Relaxed crystal structures

K2S (Fm-3m), relaxed in PBE:
{"group": "Fm-3m", "cell": {"a": 7.463}, "sites": [["K", "8c", 0.25, 0.25, 0.25], ["S", "4a", 0, 0, 0]]}

K3SbS4 (I-43m), relaxed in PBE:
{"group": "I-43m", "cell": {"a": 7.868}, "sites": [["K", "6b", 0, 0.5, 0.5], ["Sb", "2a", 0, 0, 0], ["S", "8c", 0.1744, 0.1744, 0.1744]]}

KLiS (P4/nmm), relaxed in PBE:
{"group": "P4/nmm", "origin": 2, "cell": {"a": 4.329, "c": 7.027}, "sites": [["Li", "2a", 0.75, 0.25, 0], ["K", "2c", 0.25, 0.25, 0.661], ["S", "2c", 0.25, 0.25, 0.1871]]}

K2TiS3 (Cmc21), relaxed in PBE:
{"group": "Cmc2_1", "cell": {"a": 11.954, "b": 8.364, "c": 6.553}, "sites": [["K", "8b", 0.16, 0.6639, 0.25], ["Ti", "4a", 0, 0.0853, 0.2693], ["S", "4a", 0, 0.3497, 0.2929], ["S", "8b", 0.1358, 0.0092, 0.0114]]}

K3LiSiS4 (C2), relaxed in PBE:
{"group": "C2", "cell": {"a": 13.457, "b": 10.452, "c": 6.848, "beta": 94.75}, "sites": [["K", "4c", 0.1334, 0.115, 0.3096], ["K", "4c", 0.3841, 0.3376, 0.1942], ["K", "2a", 0, 0.3746, 0], ["K", "2b", 0, 0.5697, 0.5], ["Si", "4c", 0.2906, 0.0958, 0.8233], ["Li", "4c", 0.2116, 0.3554, 0.6961], ["S", "4c", 0.1333, 0.1475, 0.7798], ["S", "4c", 0.3742, 0.2603, 0.7367], ["S", "4c", 0.3284, 0.0518, 0.1266], ["S", "4c", 0.1783, 0.4277, 0.3435]]}

K3BeAlS4 (C2), relaxed in PBE:
{"group": "C2", "cell": {"a": 13.722, "b": 9.974, "c": 6.562, "beta": 93.4}, "sites": [["K", "4c", 0.1225, 0.118, 0.2875], ["K", "4c", 0.3826, 0.3436, 0.2187], ["K", "2a", 0, 0.382, 0], ["K", "2b", 0, 0.5751, 0.5], ["Al", "4c", 0.2871, 0.1009, 0.8132], ["Be", "4c", 0.2132, 0.3641, 0.6884], ["S", "4c", 0.1322, 0.1811, 0.7635], ["S", "4c", 0.3648, 0.2953, 0.732], ["S", "4c", 0.3257, 0.042, 0.1448], ["S", "4c", 0.177, 0.4156, 0.3711]]}

KLiS (F-43m), relaxed in PBE:
{"group": "F-43m", "cell": {"a": 6.411}, "sites": [["S", "4a", 0, 0, 0], ["K", "4b", 0.5, 0.5, 0.5], ["Li", "4c", 0.25, 0.25, 0.25]]}

KLiS (P-6m2), relaxed in PBE:
{"group": "P-6m2", "cell": {"a": 4.164, "c": 4.679}, "sites": [["K", "1a", 0, 0, 0], ["Li", "1d", "1/3", "2/3", 0.5], ["S", "1f", "2/3", "1/3", 0.5]]}

KNaS (Pnma), relaxed in PBE:
{"group": "Pnma", "cell": {"a": 7.852, "b": 4.649, "c": 8.448}, "sites": [["K", "4c", 0.0161, 0.25, 0.6817], ["Na", "4c", 0.1445, 0.25, 0.0736], ["S", "4c", 0.2809, 0.25, 0.3926]]}

K4LiAlS4 (I222), relaxed in PBE:
{"group": "I222", "cell": {"a": 6.782, "b": 12.683, "c": 6.215}, "sites": [["Al", "2a", 0, 0, 0], ["Li", "2c", 0, 0, 0.5], ["S", "8k", 0.187, 0.1014, 0.2261], ["K", "8k", 0.1649, 0.3536, 0.2377]]}
